Relaxed point defects in Ti4GaN2 (Cmcm)

Each is one defect in a periodic cell, named by the atoms that it adds and removes. Nearby atoms may have rearranged, and its site needn't be the most stable one. Unless it was free, the lattice is the bulk crystal's, which may come from another functional.

Os in place of one Ti atom (Ga10N20OsTi39), relaxed in r2SCAN:
70
Lattice="-7.7852 -5.168 0 7.7852 -5.168 0 0 0 10.7417" pbc="T T T"
Ti -4.669 -5.168 0.008
Ti 4.669 -5.168 0.008
N 0 -6.533 0.57
N -3.117 -6.56 0.66
N 3.117 -6.56 0.66
N -1.566 -1.374 0.657
N 1.566 -1.374 0.657
Ti -1.561 -7.818 1.114
Ti 1.561 -7.818 1.114
Ti -3.087 -2.696 1.137
Ti 3.087 -2.696 1.137
Ti 0 -2.621 1.097
Ga 0 -9.199 2.685
Os 0 -6.427 2.685
Ti -3.123 -6.056 2.685
Ti 3.123 -6.056 2.685
Ti -6.236 -6.032 2.685
Ti 6.236 -6.032 2.685
Ga -1.407 -4.156 2.685
Ga 1.407 -4.156 2.685
Ga -4.673 -4.043 2.685
Ga 4.673 -4.043 2.685
Ti -3.087 -2.696 4.234
Ti 3.087 -2.696 4.234
Ti -1.561 -7.818 4.256
Ti 1.561 -7.818 4.256
Ti 0 -2.621 4.273
N -3.117 -6.56 4.711
N 3.117 -6.56 4.711
N -1.566 -1.374 4.714
N 1.566 -1.374 4.714
N 0 -6.533 4.801
Ti 0 -10.311 5.379
Ti -4.669 -5.168 5.363
Ti 4.669 -5.168 5.363
Ti -1.551 -5.144 5.399
Ti 1.551 -5.144 5.399
N -1.557 -8.943 6.023
N 1.557 -8.943 6.023
N -3.111 -3.778 6.012
N 0 -3.762 6.008
N 3.111 -3.778 6.012
Ti -3.119 -7.667 6.474
Ti 0 -7.668 6.489
Ti 3.119 -7.667 6.474
Ti -1.559 -2.483 6.479
Ti 1.559 -2.483 6.479
Ga -4.659 -6.294 8.056
Ga -1.563 -6.279 8.056
Ga 1.563 -6.279 8.056
Ga 4.659 -6.294 8.056
Ti -6.219 -4.28 8.056
Ti -3.116 -4.255 8.056
Ti 3.116 -4.255 8.056
Ti 6.219 -4.28 8.056
Ti 0 -4.245 8.056
Ga 0 -1.118 8.056
Ti -3.119 -7.667 9.639
Ti 0 -7.668 9.623
Ti 3.119 -7.667 9.639
Ti -1.559 -2.483 9.633
Ti 1.559 -2.483 9.633
N -1.557 -8.943 10.09
N 1.557 -8.943 10.09
N -3.111 -3.778 10.1
N 0 -3.762 10.104
N 3.111 -3.778 10.1
Ti 0 -10.311 10.734
Ti -1.551 -5.144 10.713
Ti 1.551 -5.144 10.713

Os in place of one Ga atom (Ga9N20OsTi40), relaxed in r2SCAN:
70
Lattice="-7.7852 -5.168 0 7.7852 -5.168 0 0 0 10.7417" pbc="T T T"
Ti -1.557 -5.165 -0.001
Ti 1.564 -5.165 -0.001
N 0.004 -6.534 0.634
N -1.555 -1.389 0.647
N 1.562 -1.389 0.646
N -3.114 -6.551 0.655
N 3.121 -6.55 0.655
Ti -1.501 -7.87 1.121
Ti 1.509 -7.87 1.121
Ti -3.115 -2.667 1.116
Ti 0.003 -2.684 1.092
Ti 3.122 -2.667 1.116
Os 0.004 -9.207 2.687
Ti -3.098 -6.07 2.687
Ti 3.105 -6.07 2.687
Ti -6.292 -6.036 2.687
Ti 0.004 -6.045 2.687
Ti 6.299 -6.036 2.687
Ga -4.703 -4.047 2.687
Ga -1.559 -4.034 2.687
Ga 1.566 -4.034 2.687
Ga 4.71 -4.047 2.687
Ti -1.501 -7.87 4.252
Ti 1.509 -7.869 4.253
Ti -3.115 -2.667 4.257
Ti 0.003 -2.684 4.282
Ti 3.122 -2.667 4.257
N -3.114 -6.551 4.719
N 3.121 -6.55 4.718
N 0.004 -6.533 4.74
N -1.555 -1.389 4.727
N 1.562 -1.389 4.727
Ti 0.004 -10.328 5.38
Ti -4.673 -5.164 5.386
Ti -1.557 -5.165 5.374
Ti 1.564 -5.165 5.374
Ti 4.681 -5.164 5.387
N -1.551 -8.937 6.022
N 1.558 -8.937 6.022
N -3.114 -3.778 6.016
N 0.004 -3.795 6.029
N 3.122 -3.778 6.016
Ti -3.112 -7.654 6.474
Ti 3.119 -7.654 6.474
Ti 0.004 -7.646 6.501
Ti -1.552 -2.51 6.488
Ti 1.559 -2.51 6.488
Ga -4.675 -6.29 8.058
Ga -1.573 -6.289 8.058
Ga 1.581 -6.289 8.058
Ga 4.682 -6.29 8.058
Ti -6.229 -4.261 8.058
Ti -3.125 -4.265 8.057
Ti 0.004 -4.288 8.057
Ti 3.133 -4.265 8.057
Ti 6.236 -4.26 8.058
Ga 0.003 -1.116 8.057
Ti -3.112 -7.654 9.641
Ti 3.119 -7.654 9.641
Ti 0.004 -7.646 9.614
Ti -1.552 -2.511 9.627
Ti 1.559 -2.51 9.627
N -1.551 -8.937 10.093
N 1.558 -8.937 10.093
N -3.114 -3.778 10.099
N 0.004 -3.795 10.086
N 3.122 -3.778 10.099
Ti 0.004 -10.329 10.734
Ti -4.673 -5.164 10.729
Ti 4.681 -5.164 10.729

Os in place of one N atom (Ga10N19OsTi40), relaxed in r2SCAN:
70
Lattice="-7.7852 -5.168 0 7.7852 -5.168 0 0 0 10.7417" pbc="T T T"
Ti 0.005 -10.3 0.011
Ti -4.746 -5.148 0.006
Ti 4.757 -5.147 0.003
N -3.175 -6.532 0.621
N 3.191 -6.536 0.611
N -1.545 -1.379 0.641
N 1.554 -1.38 0.643
Os 0.047 -5.707 0.977
Ti 0.003 -2.671 1.034
Ti -1.569 -7.783 1.114
Ti 1.581 -7.783 1.116
Ti -3.11 -2.665 1.104
Ti 3.12 -2.663 1.106
Ga -1.489 -4.103 2.643
Ga 0.002 -9.169 2.705
Ti -6.255 -6.076 2.682
Ti -3.103 -6.07 2.699
Ti 3.107 -6.07 2.69
Ti 6.261 -6.076 2.681
Ga -4.685 -4.057 2.669
Ga 1.489 -4.107 2.655
Ga 4.69 -4.058 2.667
Ti -0.017 -6.203 3.148
Ti -3.1 -2.71 4.228
Ti 3.103 -2.713 4.229
Ti -1.587 -7.917 4.345
Ti 1.585 -7.911 4.342
Ti 0.001 -2.707 4.269
N -3.136 -6.591 4.727
N 3.137 -6.589 4.723
N -1.556 -1.417 4.704
N 1.559 -1.417 4.704
N 0.003 -6.659 5.022
Ti -4.664 -5.211 5.349
Ti 4.667 -5.21 5.349
Ti -1.576 -5.196 5.435
Ti 1.579 -5.196 5.427
Ti 0.002 -0.049 5.385
N -3.108 -3.806 5.991
N 0.002 -3.797 6.035
N 3.113 -3.804 5.993
N -1.555 -9.02 6.077
N 1.558 -9.018 6.072
Ti -3.117 -7.706 6.476
Ti 3.124 -7.709 6.471
Ti -1.555 -2.507 6.465
Ti 1.559 -2.506 6.464
Ti 0.002 -7.773 6.607
Ga -4.64 -6.307 8.023
Ga -1.574 -6.266 8.015
Ga 1.584 -6.272 8.003
Ga 4.644 -6.305 8.02
Ti -3.147 -4.241 8.014
Ti 3.154 -4.235 8.015
Ga 0.002 -1.142 8.023
Ti -6.215 -4.328 8.086
Ti 0.005 -4.258 8.063
Ti 6.221 -4.328 8.089
Ti -3.073 -7.64 9.606
Ti 0.006 -7.648 9.612
Ti 3.086 -7.647 9.601
Ti -1.576 -2.441 9.595
Ti 1.58 -2.441 9.597
N 0 -3.733 10.022
N -1.537 -8.923 10.103
N 1.547 -8.925 10.101
N -3.201 -3.708 10.052
N 3.212 -3.702 10.056
Ti 1.895 -5.162 10.411
Ti -1.879 -5.148 10.455
